Relaxed structures: I41/amd Sn(100) on Cmcm CrB(021)

3 cells of Sn(100) on 4 of CrB(021), with [010] along [100]; the film is strained by +1.6% and −0.5% in the plane and −0.6% along its normal. The learned potential PET-MAD placed the film on the substrate, for up to three pairs of terminations. DFT then relaxed up to 6 Å on each side of the interface, with the rest of the substrate held and the rest of the film rigid, and the same atoms of each slab alone.

The interface (40 B, 40 Cr and 24 Sn atoms), relaxed in r2SCAN+rVV10:
104
Lattice="-5.8094 0 0 0 -9.7106 0 0 0 34.56" pbc="T T F"
B -2.905 -5.841 6.752
B -0.001 -5.841 6.752
B -4.358 -0.986 6.752
B -1.453 -0.986 6.752
B -2.906 -7.526 7.074
B -0.001 -7.526 7.074
B -4.358 -2.671 7.074
B -1.453 -2.671 7.074
Cr -4.356 -8.975 7.809
Cr -1.451 -8.975 7.809
Cr -5.808 -4.119 7.809
Cr -2.903 -4.119 7.809
Cr -4.356 -6.312 8.056
Cr -1.451 -6.312 8.056
Cr -5.808 -1.457 8.056
Cr -2.903 -1.457 8.056
B -2.905 -7.693 8.808
B 0 -7.693 8.808
B -4.357 -2.838 8.808
B -1.452 -2.838 8.808
B -2.905 -9.356 9.329
B -0.001 -9.356 9.329
B -4.357 -4.501 9.329
B -1.453 -4.501 9.329
Cr -5.808 -5.861 10.156
Cr -2.904 -5.861 10.156
Cr -4.356 -1.005 10.156
Cr -1.451 -1.005 10.156
Cr -4.356 -8.04 10.343
Cr -1.451 -8.04 10.343
Cr -5.808 -3.185 10.343
Cr -2.904 -3.185 10.343
B -2.905 -9.4 11.116
B -0.001 -9.4 11.116
B -4.358 -4.545 11.116
B -1.453 -4.545 11.116
B -4.357 -6.225 11.669
B -1.452 -6.225 11.669
B -2.905 -1.37 11.669
B 0 -1.37 11.669
Cr -2.905 -7.592 12.458
Cr 0 -7.592 12.458
Cr -4.357 -2.737 12.458
Cr -1.452 -2.737 12.458
Cr -2.905 -4.902 12.64
Cr -0.002 -4.902 12.641
Cr -4.356 -0.042 12.641
Cr -1.452 -0.043 12.64
B -4.356 -6.273 13.442
B -1.452 -6.275 13.44
B -2.905 -1.418 13.429
B 0 -1.417 13.429
B -4.356 -7.961 13.999
B -1.451 -7.963 14.001
B -2.908 -3.115 13.982
B 0 -3.115 13.981
Cr -5.807 -9.322 14.774
Cr -2.9 -9.322 14.774
Cr -4.361 -4.47 14.776
Cr -1.456 -4.473 14.774
Cr -2.901 -6.625 15.003
Cr -0.002 -6.624 15.004
Cr -4.357 -1.763 14.964
Cr -1.453 -1.769 14.965
B -2.913 -3.184 15.743
B -0.003 -3.184 15.742
B -4.351 -8.031 15.775
B -1.446 -8.036 15.784
B -4.35 -9.691 16.373
B -1.446 -9.685 16.4
B -2.914 -4.831 16.401
B -0.002 -4.831 16.4
Cr -2.881 -1.367 16.949
Cr -0.006 -1.363 16.947
Cr -4.36 -6.192 17.017
Cr -1.461 -6.221 17.029
Cr -5.791 -8.328 17.236
Cr -2.902 -8.331 17.234
Cr -4.37 -3.396 17.194
Cr -1.462 -3.446 17.183
Sn -0.045 -4.771 19.07
Sn -2.957 -4.697 19.099
Sn -4.331 -0.795 19.068
Sn -1.417 -1.699 19.264
Sn -4.318 -7.506 19.401
Sn -1.422 -8.058 19.488
Sn -1.329 -5.983 21.793
Sn -4.199 -3.597 21.867
Sn -1.302 -2.878 22.011
Sn -4.279 -0.38 21.994
Sn -1.377 -9.476 22.074
Sn -4.247 -6.709 22.175
Sn -1.339 -8.421 24.901
Sn -4.247 -7.884 24.908
Sn -1.339 -5.184 24.901
Sn -4.247 -4.647 24.908
Sn -1.339 -1.947 24.901
Sn -4.247 -1.41 24.908
Sn -4.252 -6.732 27.682
Sn -4.252 -3.495 27.682
Sn -4.252 -0.259 27.682
Sn -1.346 -9.303 27.753
Sn -1.346 -6.066 27.753
Sn -1.346 -2.829 27.753

The slab of Cmcm CrB(021) alone (40 B and 40 Cr atoms), relaxed in r2SCAN+rVV10:
80
Lattice="-5.8094 0 0 0 -9.7106 0 0 0 24" pbc="T T F"
B -2.905 -5.841 6.793
B -0.001 -5.841 6.793
B -4.358 -0.986 6.793
B -1.453 -0.986 6.793
B -2.906 -7.526 7.115
B -0.001 -7.526 7.115
B -4.358 -2.671 7.115
B -1.453 -2.671 7.115
Cr -4.356 -8.975 7.85
Cr -1.451 -8.975 7.85
Cr -5.808 -4.119 7.85
Cr -2.903 -4.119 7.85
Cr -4.356 -6.312 8.097
Cr -1.451 -6.312 8.097
Cr -5.808 -1.457 8.097
Cr -2.903 -1.457 8.097
B -2.905 -7.693 8.849
B 0 -7.693 8.849
B -4.357 -2.838 8.849
B -1.452 -2.838 8.849
B -2.905 -9.356 9.37
B -0.001 -9.356 9.37
B -4.357 -4.501 9.37
B -1.453 -4.501 9.37
Cr -5.808 -5.861 10.197
Cr -2.904 -5.861 10.197
Cr -4.356 -1.005 10.197
Cr -1.451 -1.005 10.197
Cr -4.356 -8.04 10.384
Cr -1.451 -8.04 10.384
Cr -5.808 -3.185 10.384
Cr -2.904 -3.185 10.384
B -2.905 -9.4 11.157
B -0.001 -9.4 11.157
B -4.358 -4.545 11.157
B -1.453 -4.545 11.157
B -4.357 -6.225 11.71
B -1.452 -6.225 11.71
B -2.905 -1.37 11.71
B 0 -1.37 11.71
Cr -2.905 -7.592 12.499
Cr 0 -7.592 12.499
Cr -4.357 -2.737 12.499
Cr -1.452 -2.737 12.499
Cr -2.905 -4.912 12.696
Cr 0 -4.912 12.696
Cr -4.357 -0.057 12.696
Cr -1.452 -0.057 12.696
B -4.357 -6.284 13.475
B -1.452 -6.284 13.475
B -2.905 -1.429 13.475
B 0 -1.429 13.475
B -4.357 -7.986 14.027
B -1.452 -7.986 14.027
B -2.905 -3.131 14.027
B 0 -3.131 14.027
Cr -2.905 -9.34 14.835
Cr 0 -9.34 14.835
Cr -4.357 -4.485 14.835
Cr -1.452 -4.485 14.835
Cr -2.905 -6.632 15.034
Cr 0 -6.632 15.034
Cr -4.357 -1.777 15.034
Cr -1.452 -1.777 15.034
B -4.357 -8.073 15.783
B -1.452 -8.073 15.783
B -2.905 -3.217 15.783
B 0 -3.217 15.783
B -4.357 -9.707 16.525
B -1.452 -9.707 16.525
B -2.905 -4.852 16.525
B 0 -4.852 16.525
Cr -4.357 -6.309 17.018
Cr -1.452 -6.309 17.018
Cr -2.905 -1.454 17.018
Cr 0 -1.454 17.018
Cr -2.905 -8.235 17.213
Cr 0 -8.235 17.213
Cr -4.357 -3.38 17.213
Cr -1.452 -3.38 17.213

The strained slab of I41/amd Sn(100) alone (24 Sn atoms), relaxed in r2SCAN+rVV10:
24
Lattice="-5.8094 0 0 0 -9.7106 0 0 0 21.6" pbc="T T F"
Sn -4.246 -8.324 6.625
Sn -1.341 -7.917 6.646
Sn -4.246 -5.087 6.625
Sn -1.341 -4.681 6.646
Sn -4.245 -1.85 6.625
Sn -1.34 -1.444 6.646
Sn -4.247 -6.75 9.243
Sn -4.246 -3.513 9.243
Sn -4.246 -0.276 9.243
Sn -1.341 -9.439 9.273
Sn -1.342 -6.202 9.273
Sn -1.341 -2.965 9.273
Sn -1.34 -8.365 12.175
Sn -4.248 -7.828 12.183
Sn -1.34 -5.128 12.175
Sn -4.248 -4.591 12.183
Sn -1.34 -1.891 12.175
Sn -4.248 -1.355 12.183
Sn -1.347 -9.248 15.028
Sn -4.253 -6.677 14.956
Sn -1.347 -6.011 15.028
Sn -4.253 -3.44 14.956
Sn -1.347 -2.774 15.028
Sn -4.253 -0.203 14.956

The interface (40 B, 40 Cr and 24 Sn atoms), relaxed in r2SCAN+rVV10:
104
Lattice="-5.8094 0 0 0 -9.7106 0 0 0 34.56" pbc="T T F"
B -2.905 -7.564 6.738
B -0.001 -7.564 6.738
B -4.357 -2.709 6.738
B -1.453 -2.709 6.738
Cr -4.357 -8.967 7.452
Cr -1.452 -8.967 7.452
Cr -2.905 -4.111 7.452
Cr 0 -4.111 7.452
Cr -4.357 -6.316 7.634
Cr -1.452 -6.316 7.634
Cr -2.904 -1.46 7.634
Cr 0 -1.46 7.634
B -2.905 -7.647 8.443
B 0 -7.647 8.443
B -4.357 -2.792 8.443
B -1.452 -2.792 8.443
B -2.905 -9.339 8.949
B -0.001 -9.339 8.949
B -4.358 -4.484 8.949
B -1.453 -4.484 8.949
Cr -2.905 -5.857 9.733
Cr 0 -5.857 9.733
Cr -4.357 -1.001 9.733
Cr -1.452 -1.001 9.733
Cr -4.357 -8.04 9.954
Cr -1.452 -8.04 9.954
Cr -2.905 -3.185 9.954
Cr 0 -3.185 9.954
B -2.906 -9.403 10.722
B -0.001 -9.403 10.722
B -4.358 -4.548 10.722
B -1.453 -4.548 10.722
B -4.358 -6.228 11.271
B -1.453 -6.228 11.271
B -2.906 -1.373 11.271
B -0.001 -1.373 11.271
Cr -2.905 -7.592 12.059
Cr 0 -7.592 12.059
Cr -4.357 -2.737 12.059
Cr -1.452 -2.737 12.059
Cr -2.905 -4.907 12.251
Cr 0 -4.907 12.251
Cr -4.357 -0.052 12.251
Cr -1.452 -0.052 12.251
B -4.357 -6.276 13.045
B -1.452 -6.277 13.042
B -2.904 -1.422 13.043
B -0.001 -1.422 13.043
B -4.357 -7.954 13.59
B -1.453 -7.957 13.591
B -2.904 -3.099 13.597
B -0.001 -3.099 13.597
Cr -2.905 -9.325 14.367
Cr 0 -9.325 14.367
Cr -4.357 -4.461 14.36
Cr -1.453 -4.466 14.363
Cr -2.905 -6.643 14.595
Cr -0.001 -6.643 14.595
Cr -4.357 -1.788 14.602
Cr -1.453 -1.792 14.601
B -4.357 -8.011 15.349
B -1.453 -8.013 15.349
B -5.807 -3.158 15.366
B -2.907 -3.158 15.366
B -4.357 -9.692 15.911
B -1.453 -9.704 15.911
B -5.807 -4.847 15.895
B -2.908 -4.847 15.895
Cr -4.357 -6.189 16.698
Cr -1.453 -6.184 16.714
Cr -5.803 -1.325 16.698
Cr -2.912 -1.325 16.698
Cr -2.897 -8.342 16.827
Cr -0.008 -8.342 16.827
Cr -1.453 -3.525 16.841
Cr -4.357 -3.514 16.863
B -4.357 -9.705 17.617
B -5.806 -4.911 17.598
B -2.909 -4.911 17.598
B -1.453 -0.054 17.62
Sn -4.358 -7.709 19.052
Sn -1.454 -1.94 19.056
Sn -1.453 -8.106 19.221
Sn -4.358 -1.651 19.154
Sn -1.454 -5.092 19.447
Sn -4.358 -4.639 19.459
Sn -1.463 -9.461 21.938
Sn -4.367 -0.378 21.896
Sn -4.366 -6.908 22.002
Sn -1.458 -2.916 21.982
Sn -1.461 -6.346 22.224
Sn -4.363 -3.501 22.222
Sn -1.453 -8.429 24.894
Sn -4.361 -7.892 24.902
Sn -1.453 -5.192 24.894
Sn -4.361 -4.655 24.902
Sn -1.453 -1.955 24.894
Sn -4.361 -1.418 24.902
Sn -1.461 -9.311 27.747
Sn -4.367 -6.74 27.675
Sn -1.461 -6.074 27.747
Sn -4.367 -3.503 27.675
Sn -1.461 -2.837 27.747
Sn -4.367 -0.267 27.675

The slab of Cmcm CrB(021) alone (40 B and 40 Cr atoms), relaxed in r2SCAN+rVV10:
80
Lattice="-5.8094 0 0 0 -9.7106 0 0 0 24" pbc="T T F"
B -2.905 -7.564 6.583
B -0.001 -7.564 6.583
B -4.357 -2.709 6.583
B -1.453 -2.709 6.583
Cr -4.357 -8.967 7.298
Cr -1.452 -8.967 7.298
Cr -2.905 -4.111 7.298
Cr 0 -4.111 7.298
Cr -4.357 -6.316 7.48
Cr -1.452 -6.316 7.48
Cr -2.904 -1.46 7.48
Cr 0 -1.46 7.48
B -2.905 -7.647 8.288
B 0 -7.647 8.288
B -4.357 -2.792 8.288
B -1.452 -2.792 8.288
B -2.905 -9.339 8.795
B -0.001 -9.339 8.795
B -4.358 -4.484 8.795
B -1.453 -4.484 8.795
Cr -2.905 -5.857 9.579
Cr 0 -5.857 9.579
Cr -4.357 -1.001 9.579
Cr -1.452 -1.001 9.579
Cr -4.357 -8.04 9.8
Cr -1.452 -8.04 9.8
Cr -2.905 -3.185 9.8
Cr 0 -3.185 9.8
B -2.906 -9.403 10.568
B -0.001 -9.403 10.568
B -4.358 -4.548 10.568
B -1.453 -4.548 10.568
B -4.358 -6.228 11.116
B -1.453 -6.228 11.116
B -2.906 -1.373 11.116
B -0.001 -1.373 11.116
Cr -2.905 -7.592 11.905
Cr 0 -7.592 11.905
Cr -4.357 -2.737 11.905
Cr -1.452 -2.737 11.905
Cr -2.905 -4.907 12.097
Cr 0 -4.907 12.097
Cr -4.357 -0.052 12.097
Cr -1.452 -0.052 12.097
B -4.357 -6.277 12.888
B -1.452 -6.277 12.888
B -2.905 -1.422 12.888
B 0 -1.422 12.888
B -4.357 -7.955 13.443
B -1.452 -7.955 13.443
B -2.905 -3.1 13.443
B 0 -3.1 13.443
Cr -2.905 -9.314 14.21
Cr 0 -9.314 14.21
Cr -4.357 -4.458 14.21
Cr -1.452 -4.458 14.21
Cr -2.905 -6.647 14.447
Cr 0 -6.647 14.447
Cr -4.357 -1.792 14.447
Cr -1.453 -1.792 14.447
B -4.357 -8.016 15.218
B -1.452 -8.016 15.218
B -2.905 -3.16 15.218
B 0 -3.16 15.218
B -2.905 -4.856 15.727
B 0 -4.856 15.727
B -4.357 -0.001 15.727
B -1.452 -0.001 15.727
Cr -4.357 -6.182 16.536
Cr -1.452 -6.182 16.536
Cr -2.905 -1.327 16.536
Cr 0 -1.327 16.536
Cr -2.905 -8.404 16.707
Cr 0 -8.404 16.707
Cr -4.357 -3.548 16.707
Cr -1.452 -3.548 16.707
B -2.905 -4.947 17.429
B 0 -4.947 17.429
B -4.357 -0.092 17.429
B -1.452 -0.092 17.429

The interface (40 B, 40 Cr and 24 Sn atoms), relaxed in r2SCAN+rVV10:
104
Lattice="-5.8094 0 0 0 -9.7106 0 0 0 34.56" pbc="T T F"
Cr -4.359 -7.422 6.763
Cr -1.454 -7.422 6.763
Cr -2.906 -2.567 6.763
Cr -0.002 -2.567 6.763
Cr -5.808 -9.363 6.98
Cr -2.904 -9.363 6.98
Cr -4.356 -4.508 6.98
Cr -1.451 -4.508 6.98
B -2.905 -5.962 7.452
B 0 -5.962 7.452
B -4.357 -1.107 7.452
B -1.452 -1.107 7.452
B -2.906 -7.577 8.2
B -0.001 -7.577 8.2
B -4.358 -2.722 8.2
B -1.453 -2.722 8.2
Cr -4.357 -9.011 8.941
Cr -1.452 -9.011 8.941
Cr -2.904 -4.156 8.941
Cr 0 -4.156 8.941
Cr -4.357 -6.299 9.15
Cr -1.452 -6.299 9.15
Cr -2.905 -1.444 9.15
Cr 0 -1.444 9.15
B -2.905 -7.651 9.956
B -0.001 -7.651 9.956
B -4.358 -2.796 9.956
B -1.453 -2.796 9.956
B -2.905 -9.351 10.501
B 0 -9.351 10.501
B -4.357 -4.495 10.501
B -1.453 -4.495 10.501
Cr -2.905 -5.862 11.283
Cr 0 -5.862 11.283
Cr -4.357 -1.007 11.283
Cr -1.452 -1.007 11.283
Cr -4.357 -8.032 11.475
Cr -1.452 -8.032 11.475
Cr -2.905 -3.176 11.475
Cr 0 -3.176 11.475
B -2.905 -9.399 12.264
B 0 -9.399 12.264
B -4.357 -4.544 12.264
B -1.452 -4.544 12.264
B -4.357 -6.222 12.821
B -1.452 -6.22 12.822
B -2.905 -1.368 12.832
B 0 -1.368 12.832
Cr -2.902 -7.586 13.599
Cr -0.003 -7.586 13.599
Cr -4.357 -2.739 13.621
Cr -1.452 -2.731 13.619
Cr -5.808 -4.899 13.787
Cr -2.906 -4.899 13.787
Cr -4.357 -0.053 13.787
Cr -1.452 -0.048 13.787
B -4.357 -6.268 14.591
B -1.453 -6.269 14.594
B -2.902 -1.41 14.621
B -0.003 -1.41 14.621
B -4.357 -7.934 15.138
B -1.453 -7.928 15.153
B -5.806 -3.07 15.166
B -2.909 -3.07 15.166
Cr -5.808 -9.285 15.894
Cr -2.907 -9.285 15.894
Cr -4.357 -4.458 15.91
Cr -1.452 -4.451 15.869
Cr -5.806 -6.619 16.079
Cr -2.909 -6.619 16.079
Cr -4.357 -1.773 16.142
Cr -1.453 -1.766 16.145
B -4.357 -8.085 16.907
B -1.453 -8.063 16.926
B -2.902 -3.217 16.924
B -0.003 -3.217 16.923
B -1.453 -9.7 17.373
B -2.809 -4.845 17.399
B -0.096 -4.845 17.4
B -4.358 -0.023 17.383
Sn -4.357 -6.156 18.5
Sn -4.363 -2.131 18.859
Sn -1.458 -1.662 19.058
Sn -1.453 -8.108 19.377
Sn -1.453 -4.865 19.378
Sn -4.358 -8.869 19.673
Sn -4.356 -3.456 21.796
Sn -4.357 -6.476 21.996
Sn -1.453 -0.607 21.992
Sn -1.452 -3.799 22.205
Sn -1.453 -7.081 22.252
Sn -4.358 -0.489 22.259
Sn -4.358 -8.963 24.939
Sn -1.456 -8.426 24.947
Sn -4.358 -5.726 24.939
Sn -1.456 -5.189 24.947
Sn -4.358 -2.489 24.939
Sn -1.456 -1.952 24.947
Sn -1.461 -7.274 27.72
Sn -1.461 -4.037 27.72
Sn -1.461 -0.801 27.72
Sn -4.365 -6.608 27.792
Sn -4.365 -3.372 27.792
Sn -4.365 -0.135 27.792

The slab of Cmcm CrB(021) alone (40 B and 40 Cr atoms), relaxed in r2SCAN+rVV10:
80
Lattice="-5.8094 0 0 0 -9.7106 0 0 0 24" pbc="T T F"
Cr -4.359 -7.422 6.793
Cr -1.454 -7.422 6.793
Cr -2.906 -2.567 6.793
Cr -0.002 -2.567 6.793
Cr -5.808 -9.363 7.01
Cr -2.904 -9.363 7.01
Cr -4.356 -4.508 7.01
Cr -1.451 -4.508 7.01
B -2.905 -5.962 7.482
B 0 -5.962 7.482
B -4.357 -1.107 7.482
B -1.452 -1.107 7.482
B -2.906 -7.577 8.23
B -0.001 -7.577 8.23
B -4.358 -2.722 8.23
B -1.453 -2.722 8.23
Cr -4.357 -9.011 8.971
Cr -1.452 -9.011 8.971
Cr -2.904 -4.156 8.971
Cr 0 -4.156 8.971
Cr -4.357 -6.299 9.18
Cr -1.452 -6.299 9.18
Cr -2.905 -1.444 9.18
Cr 0 -1.444 9.18
B -2.905 -7.651 9.986
B -0.001 -7.651 9.986
B -4.358 -2.796 9.986
B -1.453 -2.796 9.986
B -2.905 -9.351 10.531
B 0 -9.351 10.531
B -4.357 -4.495 10.531
B -1.453 -4.495 10.531
Cr -2.905 -5.862 11.313
Cr 0 -5.862 11.313
Cr -4.357 -1.007 11.313
Cr -1.452 -1.007 11.313
Cr -4.357 -8.032 11.505
Cr -1.452 -8.032 11.505
Cr -2.905 -3.176 11.505
Cr 0 -3.176 11.505
B -2.905 -9.399 12.294
B 0 -9.399 12.294
B -4.357 -4.544 12.294
B -1.452 -4.544 12.294
B -4.357 -6.219 12.86
B -1.452 -6.219 12.86
B -2.905 -1.363 12.86
B 0 -1.363 12.86
Cr -2.905 -7.588 13.637
Cr 0 -7.588 13.637
Cr -4.357 -2.732 13.637
Cr -1.452 -2.732 13.637
Cr -2.905 -4.897 13.807
Cr 0 -4.897 13.807
Cr -4.357 -0.042 13.807
Cr -1.452 -0.042 13.807
B -4.357 -6.266 14.647
B -1.452 -6.266 14.647
B -2.905 -1.41 14.647
B 0 -1.41 14.647
B -4.357 -7.925 15.182
B -1.452 -7.925 15.182
B -2.905 -3.07 15.182
B 0 -3.07 15.182
Cr -2.905 -9.304 15.928
Cr 0 -9.304 15.928
Cr -4.357 -4.449 15.928
Cr -1.452 -4.449 15.928
Cr -2.905 -6.648 16.172
Cr 0 -6.648 16.172
Cr -4.357 -1.792 16.172
Cr -1.452 -1.792 16.172
B -4.357 -8.117 16.931
B -1.452 -8.117 16.931
B -2.905 -3.261 16.931
B 0 -3.261 16.931
B -2.905 -4.929 17.255
B 0 -4.929 17.255
B -4.357 -0.073 17.255
B -1.452 -0.073 17.255
